Relaxed structures from a DFT study of an adatom of In on free-standing monolayer 1T-SnS2

They can include metastable forms and reference structures, such as a clean host or a free molecule. Learned potentials proposed many of the starting structures, and made any amorphous part.

A slab (InS72Sn36, charge +2, net moment 1 μB), relaxed in HSE06:
109
Lattice="21.9573 0 0 -10.9787 19.0156 0 0 0 19" pbc="T T F"
S 5.478 1.054 7.246
S 9.149 1.052 7.237
S 12.819 1.054 7.244
S 7.332 4.226 7.205
S 10.967 4.226 7.205
S 3.722 4.263 7.162
S 14.577 4.263 7.163
S 1.821 7.388 7.243
S 5.495 7.408 7.203
S 9.149 7.396 7.194
S 12.804 7.408 7.204
S 16.477 7.389 7.243
S 3.655 10.569 7.233
S 7.312 10.556 7.202
S 10.987 10.556 7.203
S 14.644 10.569 7.235
S 5.492 13.747 7.242
S 9.149 13.665 7.161
S 12.807 13.747 7.243
S 1.791 1.078 7.303
S 16.507 1.078 7.301
S -0.002 4.183 7.303
S 18.301 4.183 7.301
S -1.829 7.367 7.272
S -3.654 10.56 7.256
S -0.005 10.56 7.255
S -5.491 13.743 7.257
S -1.83 13.736 7.259
S 1.832 13.743 7.255
S -7.343 16.92 7.275
S -3.667 16.903 7.258
S 0.007 16.903 7.257
S 3.685 16.919 7.272
S 7.356 16.929 7.301
S 10.943 16.929 7.302
S 20.128 1.058 7.374
Sn 1.976 3.255 8.59
Sn 16.324 3.254 8.591
Sn 9.149 15.681 8.589
Sn 3.688 0.001 8.725
Sn 14.611 0 8.722
Sn 5.537 3.179 8.666
Sn 9.149 3.173 8.672
Sn 12.762 3.179 8.665
Sn 7.33 6.346 8.653
Sn 10.969 6.346 8.654
Sn -3.672 6.365 8.722
Sn 0.013 6.365 8.723
Sn 3.69 6.378 8.664
Sn 14.609 6.377 8.665
Sn -5.49 9.52 8.695
Sn -1.829 9.519 8.713
Sn 1.831 9.52 8.693
Sn 5.491 9.509 8.669
Sn 9.149 9.498 8.652
Sn 12.807 9.509 8.67
Sn 7.302 12.634 8.663
Sn 10.996 12.634 8.664
Sn -7.31 12.672 8.695
Sn -3.656 12.68 8.71
Sn -0.003 12.68 8.709
Sn 3.651 12.672 8.693
Sn -9.133 15.825 8.723
Sn -5.481 15.843 8.716
Sn -1.83 15.845 8.711
Sn 1.822 15.843 8.714
Sn 5.474 15.824 8.721
Sn -3.649 19.013 8.697
Sn -0.01 19.013 8.696
Sn -1.83 3.203 8.757
Sn -10.951 19.001 8.757
Sn 7.291 19.002 8.756
S 3.652 2.15 10.124
S 7.322 2.12 10.137
S 10.976 2.12 10.136
S 14.646 2.148 10.123
S 1.856 5.261 10.123
S 5.494 5.287 10.107
S 9.149 5.289 10.111
S 12.804 5.287 10.107
S 16.443 5.261 10.123
S 3.666 8.454 10.134
S 7.323 8.452 10.11
S 10.975 8.452 10.11
S 14.633 8.453 10.135
S 5.492 11.618 10.133
S 9.149 11.618 10.105
S 12.806 11.618 10.135
S 7.353 14.781 10.121
S 10.945 14.781 10.122
S -1.83 5.281 10.185
S -3.665 8.453 10.165
S 0.007 8.453 10.165
S -5.492 11.621 10.155
S -1.829 11.621 10.164
S 1.833 11.621 10.153
S -7.323 14.786 10.167
S -3.66 14.792 10.166
S 0.002 14.792 10.165
S 3.663 14.786 10.165
S -9.153 17.962 10.186
S -5.486 17.966 10.168
S -1.829 17.964 10.156
S 1.828 17.966 10.166
S 5.493 17.962 10.184
S -0.027 2.1 10.289
S 18.322 2.1 10.287
S 9.148 17.991 10.287
In 20.127 1.058 11.839

A slab (InS72Sn36, charge +2, net moment 1 μB), relaxed in HSE06:
109
Lattice="21.9573 0 0 -10.9787 19.0156 0 0 0 19" pbc="T T F"
S 1.881 1.087 7.209
S 5.526 1.076 7.226
S 16.432 1.077 7.23
S 20.076 1.087 7.211
S 3.694 4.248 7.228
S 7.341 4.238 7.233
S 10.979 4.227 7.242
S 14.617 4.238 7.237
S 18.263 4.248 7.231
S 9.15 7.394 7.241
S 12.808 7.394 7.242
S 10.979 10.539 7.232
S 9.147 13.693 7.225
S 12.81 13.692 7.224
S 10.978 16.844 7.208
S 9.157 1.052 7.259
S 12.802 1.053 7.261
S 0 4.171 7.316
S -1.821 7.382 7.293
S 1.82 7.383 7.292
S 5.489 7.403 7.259
S 16.468 7.403 7.261
S -3.655 10.566 7.289
S 0 10.561 7.3
S 3.655 10.567 7.288
S 7.312 10.559 7.257
S 14.646 10.559 7.258
S -5.494 13.747 7.288
S -1.831 13.735 7.299
S 1.832 13.735 7.299
S 5.495 13.748 7.289
S -7.366 16.931 7.311
S -3.674 16.901 7.288
S 0.001 16.898 7.288
S 3.675 16.901 7.291
S 7.366 16.931 7.314
Sn 0.001 0 8.441
Sn 7.354 0.002 8.716
Sn 10.979 0 8.724
Sn 14.604 0.002 8.72
Sn 3.752 0.053 8.667
Sn 18.205 0.053 8.67
Sn 1.922 3.223 8.67
Sn 5.546 3.201 8.681
Sn 9.166 3.176 8.7
Sn 12.792 3.176 8.702
Sn 16.412 3.202 8.685
Sn 20.035 3.223 8.671
Sn 7.333 6.349 8.699
Sn 10.979 6.338 8.698
Sn 14.624 6.35 8.702
Sn 3.679 6.367 8.718
Sn 18.278 6.368 8.721
Sn -5.489 9.508 8.724
Sn -1.829 9.516 8.747
Sn 1.829 9.516 8.747
Sn 5.489 9.508 8.722
Sn 9.146 9.49 8.698
Sn 12.811 9.49 8.699
Sn 7.304 12.646 8.715
Sn 10.979 12.613 8.678
Sn 14.654 12.646 8.715
Sn -3.652 12.674 8.745
Sn 3.653 12.674 8.746
Sn 9.149 15.74 8.667
Sn 12.809 15.739 8.664
Sn -1.823 15.842 8.745
Sn 1.823 15.842 8.746
Sn 0 6.358 8.757
Sn 0 12.677 8.753
Sn -5.472 15.836 8.751
Sn 5.472 15.837 8.755
S 0.001 2.038 10.126
S 3.666 2.115 10.135
S 18.293 2.115 10.138
S 10.98 14.784 10.132
S -9.212 17.995 10.122
S 9.214 17.995 10.125
S 7.318 2.119 10.152
S 10.978 2.117 10.164
S 14.639 2.119 10.155
S -1.84 5.255 10.173
S 1.842 5.255 10.171
S 5.495 5.277 10.152
S 9.149 5.283 10.151
S 12.807 5.283 10.153
S 16.463 5.278 10.156
S -3.663 8.448 10.188
S 0 8.446 10.206
S 3.664 8.447 10.186
S 7.323 8.45 10.162
S 10.978 8.451 10.15
S 14.634 8.45 10.163
S -5.495 11.621 10.185
S -1.832 11.62 10.204
S 1.832 11.62 10.204
S 5.496 11.62 10.185
S 9.155 11.619 10.15
S 12.802 11.619 10.15
S -7.348 14.794 10.166
S -3.665 14.793 10.203
S 0 14.792 10.203
S 3.665 14.792 10.205
S 7.349 14.793 10.169
S -5.508 17.982 10.168
S -1.833 17.964 10.185
S 1.831 17.964 10.187
S 5.508 17.982 10.171
In -10.976 19.013 11.792

A slab (InS72Sn36, charge +1), relaxed in HSE06:
109
Lattice="21.9573 0 0 -10.9787 19.0156 0 0 0 19" pbc="T T F"
S 3.677 4.24 6.943
S 7.324 4.226 6.948
S 10.977 4.223 6.949
S 14.621 4.234 6.944
S 9.148 7.395 6.943
S 12.809 7.396 6.945
S 10.98 10.56 6.943
S 9.144 13.712 6.941
S 1.827 1.074 6.961
S 5.491 1.056 6.96
S 9.153 1.052 6.965
S 12.811 1.054 6.972
S 16.466 1.071 6.972
S 20.124 1.058 6.96
S 0.01 4.22 6.97
S 18.284 4.218 6.97
S -1.83 7.39 6.981
S 1.827 7.398 6.975
S 5.489 7.401 6.956
S 16.471 7.393 6.965
S -3.654 10.564 6.978
S -0.001 10.566 6.99
S 3.654 10.568 6.98
S 7.313 10.562 6.955
S 14.644 10.564 6.957
S -5.484 13.734 6.97
S -1.825 13.733 6.988
S 1.829 13.736 6.993
S 5.485 13.736 6.978
S 12.809 13.734 6.954
S -7.324 16.906 6.964
S -3.656 16.9 6.974
S 0.005 16.9 6.986
S 3.664 16.906 6.988
S 7.327 16.897 6.971
S 10.961 16.898 6.96
Sn 3.674 -0.001 8.41
Sn 7.324 -0.001 8.416
Sn 10.974 -0.001 8.426
Sn 14.623 0 8.429
Sn -1.831 3.187 8.379
Sn 1.879 3.198 8.384
Sn 5.507 3.174 8.402
Sn 9.149 3.171 8.405
Sn 12.791 3.174 8.407
Sn 16.42 3.197 8.391
Sn 7.323 6.341 8.399
Sn 10.975 6.341 8.395
Sn -3.666 6.353 8.423
Sn 0.006 6.352 8.426
Sn 3.672 6.352 8.41
Sn 14.626 6.352 8.403
Sn -5.49 9.513 8.417
Sn -1.83 9.514 8.435
Sn 1.831 9.513 8.434
Sn 5.491 9.507 8.416
Sn 9.149 9.503 8.397
Sn 12.807 9.507 8.398
Sn -7.315 12.674 8.409
Sn -3.658 12.678 8.431
Sn -0.001 12.679 8.445
Sn 3.656 12.674 8.437
Sn 7.314 12.66 8.411
Sn 10.984 12.66 8.397
Sn -9.14 15.834 8.408
Sn -5.485 15.844 8.419
Sn -1.83 15.845 8.436
Sn 1.825 15.844 8.443
Sn 5.481 15.835 8.432
Sn 9.149 15.79 8.384
Sn -10.964 19.006 8.372
Sn 7.303 19.007 8.381
S 10.98 8.451 9.847
S 10.973 14.79 9.85
S -9.164 17.966 9.848
S -0.02 2.098 9.865
S 3.655 2.119 9.852
S 7.319 2.115 9.86
S 10.978 2.118 9.866
S 14.642 2.124 9.864
S 18.318 2.102 9.87
S -1.832 5.263 9.863
S 1.833 5.271 9.861
S 5.493 5.281 9.853
S 9.151 5.284 9.85
S 12.807 5.285 9.851
S 16.462 5.275 9.86
S -3.665 8.449 9.878
S -0.002 8.446 9.885
S 3.663 8.448 9.874
S 7.325 8.449 9.854
S 14.635 8.451 9.858
S -5.495 11.62 9.871
S -1.835 11.62 9.89
S 1.831 11.619 9.892
S 5.495 11.619 9.874
S 9.154 11.619 9.851
S 12.807 11.619 9.853
S -7.323 14.79 9.864
S -3.665 14.792 9.881
S -0.002 14.793 9.894
S 3.664 14.793 9.891
S 7.333 14.791 9.863
S -5.494 17.961 9.867
S -1.833 17.964 9.879
S 1.831 17.966 9.886
S 5.507 17.972 9.868
S 9.151 17.983 9.865
In 20.139 1.055 12.059

A slab (InS72Sn36, charge +1), relaxed in HSE06:
109
Lattice="21.9573 0 0 -10.9787 19.0156 0 0 0 19" pbc="T T F"
S 1.853 1.073 6.928
S 5.506 1.065 6.944
S 20.099 1.075 6.938
S 7.328 4.23 6.944
S 9.15 7.394 6.945
S 12.813 7.392 6.949
S 10.98 10.553 6.941
S 9.145 13.718 6.946
S 12.81 13.716 6.94
S 10.976 16.877 6.926
S 9.156 1.052 6.961
S 12.808 1.053 6.97
S 16.452 1.066 6.962
S -0.004 4.212 6.99
S 3.671 4.237 6.95
S 10.983 4.223 6.95
S 14.633 4.229 6.958
S 18.283 4.235 6.964
S -1.828 7.393 6.991
S 1.823 7.394 6.987
S 5.486 7.4 6.962
S 16.473 7.396 6.971
S -3.653 10.564 6.985
S 0 10.565 6.998
S 3.653 10.568 6.987
S 7.312 10.563 6.96
S 14.647 10.56 6.959
S -5.485 13.735 6.973
S -1.826 13.732 6.992
S 1.829 13.734 6.998
S 5.486 13.74 6.984
S -7.332 16.91 6.972
S -3.659 16.9 6.974
S 0.003 16.898 6.986
S 3.663 16.903 6.99
S 7.328 16.913 6.985
Sn 0 0 8.274
Sn 3.695 0.019 8.383
Sn 7.334 0.001 8.411
Sn 10.979 0 8.425
Sn 14.624 0.002 8.428
Sn 18.261 0.018 8.398
Sn 1.864 3.191 8.392
Sn 5.514 3.183 8.394
Sn 9.156 3.172 8.402
Sn 12.802 3.172 8.412
Sn 16.444 3.183 8.412
Sn 20.094 3.192 8.402
Sn 0 6.349 8.441
Sn 7.326 6.343 8.401
Sn 10.979 6.338 8.399
Sn 14.632 6.343 8.411
Sn -3.668 6.351 8.43
Sn 3.668 6.35 8.419
Sn -5.489 9.508 8.423
Sn -1.83 9.512 8.445
Sn 1.83 9.512 8.444
Sn 5.49 9.508 8.421
Sn 9.149 9.5 8.399
Sn 12.81 9.5 8.4
Sn 10.979 12.649 8.39
Sn -7.312 12.665 8.409
Sn -3.656 12.676 8.435
Sn 3.656 12.676 8.442
Sn 7.314 12.664 8.415
Sn -5.48 15.841 8.423
Sn -1.827 15.845 8.435
Sn 1.826 15.845 8.444
Sn 5.481 15.842 8.439
Sn 9.148 15.807 8.388
Sn 12.812 15.805 8.381
Sn 0 12.678 8.45
S 0.005 2.066 9.836
S 3.66 2.109 9.844
S 10.98 8.451 9.849
S 12.805 11.62 9.85
S 10.983 14.792 9.84
S -9.183 17.978 9.825
S 9.189 17.978 9.833
S 7.318 2.117 9.853
S 10.976 2.118 9.865
S 14.637 2.118 9.87
S 18.301 2.11 9.861
S -1.833 5.268 9.879
S 1.835 5.265 9.871
S 5.495 5.277 9.855
S 9.15 5.283 9.85
S 12.805 5.285 9.857
S 16.463 5.281 9.87
S 0 8.448 9.897
S 3.666 8.447 9.881
S 7.326 8.448 9.858
S -3.665 8.451 9.887
S 14.633 8.452 9.863
S -5.496 11.622 9.875
S -1.835 11.622 9.897
S 1.832 11.62 9.899
S 5.497 11.619 9.879
S 9.156 11.618 9.852
S -7.332 14.794 9.857
S -3.666 14.794 9.884
S -0.003 14.794 9.897
S 3.663 14.792 9.896
S 7.337 14.794 9.867
S -5.5 17.968 9.858
S -1.834 17.964 9.877
S 1.829 17.965 9.886
S 5.501 17.97 9.876
In -10.961 19.005 12.074

A slab (InS72Sn36, net moment 1 μB), relaxed in HSE06:
109
Lattice="21.9573 0 0 -10.9787 19.0156 0 0 0 19" pbc="T T F"
S 1.834 1.053 6.991
S 5.492 1.059 7.005
S 9.149 1.051 7.009
S 12.805 1.06 7.006
S 16.462 1.053 6.991
S 20.127 1.057 6.983
S -0.001 4.232 6.991
S 3.69 4.244 6.986
S 7.319 4.23 7.007
S 10.978 4.231 7.007
S 14.607 4.244 6.988
S 18.298 4.232 6.991
S -1.831 7.382 7.007
S 1.833 7.396 7.006
S 5.493 7.393 7.006
S 9.149 7.395 7.009
S 12.804 7.393 7.008
S 16.464 7.396 7.006
S -3.666 10.567 7.009
S 0.005 10.567 7.009
S 3.654 10.567 7.009
S 7.323 10.562 7.006
S 10.975 10.561 7.007
S 14.643 10.567 7.009
S -5.49 13.727 7.009
S -1.83 13.734 7.01
S 1.829 13.727 7.009
S 5.49 13.73 7.006
S 9.149 13.698 6.986
S 12.807 13.729 7.005
S -7.331 16.909 7.006
S -3.654 16.907 7.009
S -0.006 16.907 7.009
S 3.671 16.91 7.007
S 7.313 16.901 6.991
S 10.984 16.9 6.99
Sn -1.831 3.19 8.4
Sn 1.875 3.196 8.421
Sn 16.422 3.196 8.422
Sn 9.149 15.793 8.421
Sn -10.961 19.005 8.399
Sn 7.301 19.006 8.399
Sn 3.671 0 8.454
Sn 7.322 -0.001 8.459
Sn 10.975 -0.001 8.46
Sn 14.626 0 8.455
Sn 5.503 3.172 8.455
Sn 9.149 3.17 8.462
Sn 12.794 3.172 8.456
Sn -3.666 6.349 8.456
Sn 0.005 6.349 8.455
Sn 7.322 6.34 8.461
Sn 10.975 6.34 8.462
Sn 14.629 6.35 8.457
Sn 3.668 6.35 8.455
Sn -5.49 9.512 8.46
Sn -1.83 9.51 8.459
Sn 1.83 9.512 8.459
Sn 5.489 9.508 8.461
Sn 9.149 9.504 8.461
Sn 12.808 9.508 8.462
Sn -7.316 12.675 8.459
Sn -3.659 12.678 8.46
Sn -0.001 12.678 8.46
Sn 3.656 12.675 8.459
Sn 7.313 12.663 8.455
Sn 10.984 12.663 8.455
Sn -9.143 15.836 8.454
Sn -5.488 15.845 8.459
Sn -1.83 15.846 8.46
Sn 1.827 15.845 8.459
Sn 5.483 15.837 8.455
S -0.035 2.093 9.895
S 3.667 2.112 9.902
S 7.312 2.11 9.912
S 10.985 2.11 9.913
S 14.63 2.112 9.903
S 18.332 2.093 9.895
S -1.83 5.264 9.892
S 1.832 5.29 9.902
S 5.487 5.281 9.907
S 9.148 5.289 9.914
S 12.809 5.281 9.908
S 16.465 5.29 9.903
S -3.667 8.444 9.912
S 0.006 8.444 9.912
S 3.653 8.447 9.912
S 7.324 8.448 9.913
S 10.973 8.448 9.914
S 14.644 8.447 9.913
S -5.489 11.621 9.912
S -1.83 11.626 9.912
S 1.829 11.621 9.912
S 5.49 11.628 9.912
S 9.149 11.623 9.907
S 12.808 11.628 9.912
S -7.329 14.788 9.911
S -3.656 14.788 9.912
S -0.005 14.788 9.912
S 3.669 14.788 9.912
S 7.314 14.784 9.902
S 10.984 14.784 9.901
S -9.165 17.968 9.891
S -5.493 17.969 9.912
S -1.831 17.958 9.912
S 1.833 17.969 9.912
S 5.506 17.969 9.892
S 9.149 17.999 9.895
In 20.128 1.057 12.017

A slab (InS72Sn36, net moment 1 μB), relaxed in HSE06:
109
Lattice="21.9573 0 0 -10.9787 19.0156 0 0 0 19" pbc="T T F"
S 1.842 1.084 6.967
S 5.523 1.073 7.001
S 9.147 1.06 7.025
S 12.811 1.06 7.026
S 16.435 1.074 7.004
S 20.115 1.085 6.968
S -0.001 4.2 7.034
S 3.678 4.239 7.008
S 7.331 4.225 7.017
S 10.98 4.228 7.025
S 14.628 4.225 7.021
S 18.279 4.239 7.012
S -1.837 7.396 7.038
S 1.836 7.396 7.035
S 5.485 7.402 7.026
S 9.157 7.398 7.024
S 12.802 7.398 7.027
S 16.473 7.402 7.032
S 10.98 10.543 7.018
S -3.658 10.556 7.039
S -0.001 10.563 7.04
S 3.658 10.556 7.034
S 7.318 10.56 7.025
S 14.641 10.56 7.03
S -5.497 13.738 7.033
S -1.823 13.736 7.038
S 1.822 13.736 7.036
S 5.497 13.739 7.03
S 9.139 13.716 7.003
S 12.82 13.716 7.005
S -7.33 16.89 7.024
S -3.66 16.903 7.03
S 0 16.893 7.033
S 3.661 16.904 7.03
S 7.33 16.891 7.023
S 10.979 16.87 6.975
Sn 0 0.005 8.306
Sn 3.697 0.022 8.434
Sn 18.26 0.022 8.435
Sn 1.865 3.189 8.445
Sn 20.092 3.189 8.448
Sn 9.146 15.806 8.437
Sn 12.812 15.805 8.437
Sn 7.333 0.001 8.474
Sn 10.979 0 8.482
Sn 14.625 0.001 8.476
Sn 5.512 3.182 8.462
Sn 9.156 3.172 8.477
Sn 12.802 3.172 8.479
Sn 16.446 3.182 8.467
Sn -3.667 6.348 8.483
Sn 0 6.343 8.49
Sn 3.667 6.349 8.478
Sn 7.324 6.343 8.477
Sn 10.979 6.339 8.48
Sn 14.633 6.343 8.482
Sn -5.489 9.508 8.487
Sn -1.829 9.509 8.491
Sn 1.829 9.509 8.489
Sn 5.489 9.508 8.482
Sn 9.148 9.502 8.477
Sn 12.809 9.502 8.479
Sn -7.313 12.666 8.478
Sn -3.657 12.676 8.489
Sn 0 12.677 8.491
Sn 3.657 12.676 8.485
Sn 7.314 12.666 8.474
Sn 10.979 12.653 8.462
Sn -5.482 15.844 8.482
Sn -1.827 15.845 8.486
Sn 1.828 15.845 8.485
Sn 5.482 15.844 8.481
S 0.001 2.063 9.884
S 3.659 2.128 9.908
S 7.317 2.114 9.923
S 10.978 2.122 9.934
S 14.64 2.113 9.926
S 18.299 2.127 9.911
S -1.843 5.261 9.931
S 1.844 5.261 9.928
S 5.484 5.276 9.925
S 9.156 5.279 9.931
S 12.8 5.279 9.933
S 16.473 5.276 9.931
S -3.659 8.45 9.942
S 3.661 8.449 9.937
S 0.001 8.455 9.944
S 7.321 8.46 9.932
S 10.978 8.453 9.93
S 14.636 8.46 9.937
S -5.499 11.619 9.94
S -1.824 11.617 9.944
S 1.826 11.617 9.942
S 5.5 11.619 9.935
S 9.143 11.619 9.925
S 12.813 11.619 9.927
S -7.333 14.797 9.921
S -3.663 14.801 9.94
S 0.001 14.791 9.94
S 3.664 14.8 9.938
S 7.333 14.796 9.919
S 10.978 14.811 9.904
S -9.199 17.976 9.877
S -5.487 17.963 9.921
S -1.839 17.958 9.935
S 1.839 17.958 9.936
S 5.487 17.962 9.922
S 9.199 17.976 9.877
In 10.984 18.949 12.033

A slab (InS72Sn36, net moment 1 μB), relaxed in HSE06:
109
Lattice="21.9573 0 0 -10.9787 19.0156 0 0 0 19" pbc="T T F"
S 1.885 1.088 6.971
S 5.501 1.071 7.017
S 9.161 1.06 7.039
S 12.796 1.06 7.039
S 16.456 1.071 7.017
S 20.071 1.089 6.972
S -0.001 4.215 7.04
S 3.678 4.228 7.016
S 7.331 4.232 7.029
S 10.979 4.219 7.036
S 14.627 4.232 7.03
S 18.28 4.228 7.017
S -1.82 7.399 7.043
S 1.82 7.399 7.043
S 5.499 7.404 7.037
S 9.144 7.398 7.035
S 12.814 7.398 7.035
S 16.459 7.403 7.038
S -3.659 10.565 7.048
S 3.659 10.565 7.047
S 7.316 10.551 7.037
S 10.979 10.55 7.028
S 14.641 10.551 7.037
S -5.481 13.74 7.043
S 5.48 13.741 7.043
S 9.156 13.716 7.015
S 12.802 13.716 7.015
S 10.978 16.839 6.971
S -7.329 16.908 7.041
S -3.661 16.892 7.044
S 0 16.902 7.048
S 3.661 16.892 7.044
S 7.327 16.908 7.04
S 0 10.557 7.05
S -1.836 13.737 7.05
S 1.836 13.737 7.05
Sn -0.001 0 8.295
Sn 18.264 0.019 8.45
Sn 1.863 3.188 8.448
Sn 9.149 15.808 8.448
Sn 12.808 15.807 8.449
Sn 3.692 0.02 8.451
Sn 7.33 0.001 8.488
Sn 10.979 0 8.495
Sn 14.627 0.001 8.488
Sn 5.512 3.182 8.473
Sn 9.155 3.171 8.489
Sn 12.803 3.171 8.489
Sn 16.446 3.182 8.474
Sn 20.094 3.188 8.451
Sn -3.666 6.348 8.488
Sn 0 6.347 8.495
Sn 3.666 6.348 8.487
Sn 7.324 6.343 8.488
Sn 10.979 6.338 8.489
Sn 14.633 6.343 8.488
Sn -5.489 9.508 8.494
Sn -1.83 9.51 8.499
Sn 1.83 9.51 8.499
Sn 5.49 9.508 8.494
Sn 9.148 9.502 8.488
Sn 12.81 9.501 8.487
Sn -7.314 12.667 8.487
Sn -3.657 12.676 8.499
Sn 0 12.677 8.503
Sn 3.658 12.676 8.499
Sn 7.314 12.667 8.486
Sn 10.979 12.651 8.472
Sn -5.483 15.842 8.496
Sn -1.828 15.845 8.499
Sn 1.828 15.845 8.5
Sn 5.483 15.842 8.496
S 0 2.087 9.887
S 3.655 2.111 9.913
S 7.317 2.125 9.937
S 10.979 2.114 9.944
S 14.641 2.125 9.938
S 18.302 2.11 9.914
S -1.823 5.261 9.933
S 1.823 5.26 9.932
S 5.498 5.274 9.937
S 9.142 5.278 9.941
S 12.815 5.278 9.941
S 16.459 5.274 9.937
S -3.661 8.457 9.948
S 3.66 8.456 9.948
S 7.32 8.451 9.943
S 10.979 8.459 9.94
S 14.638 8.451 9.943
S -5.486 11.617 9.948
S 5.486 11.617 9.947
S 9.16 11.617 9.936
S 12.797 11.617 9.936
S -7.335 14.806 9.933
S 7.335 14.806 9.932
S 10.979 14.795 9.912
S -9.173 17.972 9.888
S -5.512 17.964 9.933
S -1.825 17.957 9.948
S 1.825 17.957 9.949
S 5.512 17.964 9.933
S 9.171 17.971 9.887
S 0 8.448 9.951
S -1.837 11.616 9.954
S 1.837 11.616 9.954
S -3.663 14.792 9.951
S 0 14.798 9.954
S 3.663 14.791 9.952
In 0.004 -0.001 12.029

A slab (InS72Sn36, charge -1), relaxed in r2SCAN+rVV10:
109
Lattice="21.931 0 0 -10.9655 18.9928 0 0 0 19" pbc="T T F"
S 1.818 1.074 7.034
S 5.53 1.082 7.044
S 16.402 1.079 7.03
S 20.117 1.074 7.027
S 18.271 4.223 7.049
S 10.963 10.499 7.027
S 14.621 10.545 7.047
S 9.113 13.717 7.026
S 12.816 13.72 7.025
S -7.298 16.865 7.033
S 7.298 16.861 7.027
S 10.966 16.883 7.021
S 9.132 1.064 7.071
S 12.796 1.062 7.064
S 0.004 4.201 7.056
S 3.663 4.224 7.065
S 7.315 4.21 7.07
S 10.962 4.218 7.068
S 14.614 4.209 7.055
S -1.838 7.395 7.055
S 1.844 7.395 7.065
S 5.469 7.392 7.069
S 9.146 7.384 7.062
S 12.78 7.384 7.053
S 16.461 7.393 7.051
S -3.652 10.538 7.054
S 3.654 10.534 7.065
S 7.307 10.543 7.057
S 0.002 10.552 7.063
S -5.497 13.73 7.055
S -1.812 13.727 7.065
S 1.812 13.725 7.066
S 5.497 13.726 7.058
S -3.648 16.887 7.065
S -0.001 16.867 7.071
S 3.646 16.884 7.06
Sn 9.117 15.815 8.447
Sn 0 0.024 8.452
Sn 3.703 0.027 8.487
Sn 7.325 0.001 8.536
Sn 10.966 -0.001 8.543
Sn 14.607 0.001 8.526
Sn 18.228 0.027 8.476
Sn -1.833 3.175 8.516
Sn 1.834 3.175 8.526
Sn 5.491 3.177 8.535
Sn 9.141 3.167 8.543
Sn 12.791 3.167 8.534
Sn 16.441 3.176 8.517
Sn -3.655 6.334 8.519
Sn 0.001 6.332 8.528
Sn 3.656 6.334 8.538
Sn 7.31 6.331 8.541
Sn 10.966 6.327 8.533
Sn 14.621 6.331 8.525
Sn -5.479 9.494 8.518
Sn -1.826 9.497 8.524
Sn 1.827 9.496 8.533
Sn 5.48 9.494 8.534
Sn 9.132 9.483 8.522
Sn 12.799 9.484 8.515
Sn 10.965 12.607 8.474
Sn -7.304 12.652 8.514
Sn -3.654 12.661 8.527
Sn 0 12.661 8.534
Sn 3.654 12.661 8.532
Sn 7.305 12.651 8.521
Sn -9.117 15.815 8.451
Sn -5.471 15.828 8.525
Sn -1.824 15.826 8.539
Sn 1.825 15.825 8.536
Sn 5.471 15.827 8.522
S -0.002 2.09 9.972
S 3.658 2.132 9.994
S 7.31 2.11 10.005
S 10.969 2.128 10.01
S 14.626 2.112 9.992
S 18.272 2.134 9.98
S -1.844 5.263 9.993
S 1.84 5.263 10.003
S 5.471 5.267 10.01
S 9.155 5.27 10.009
S 12.784 5.27 10
S 16.462 5.268 9.991
S -3.655 8.442 9.99
S 3.654 8.443 10.005
S 10.969 8.445 9.989
S -0.003 8.455 9.998
S 7.314 8.459 10.004
S 14.621 8.458 9.989
S -5.502 11.598 9.991
S -1.817 11.597 9.998
S 1.816 11.599 10.003
S 5.503 11.601 10.001
S 9.123 11.593 9.982
S 12.811 11.591 9.978
S -7.329 14.78 9.97
S -3.66 14.789 10.003
S 0.001 14.77 10.006
S 3.661 14.791 10.002
S 7.331 14.783 9.97
S 10.966 14.822 9.963
S -9.183 17.91 9.969
S -5.463 17.928 9.994
S -1.841 17.93 10.011
S 1.845 17.931 10.006
S 5.464 17.931 9.985
S 9.182 17.912 9.964
In 10.961 16.878 11.979
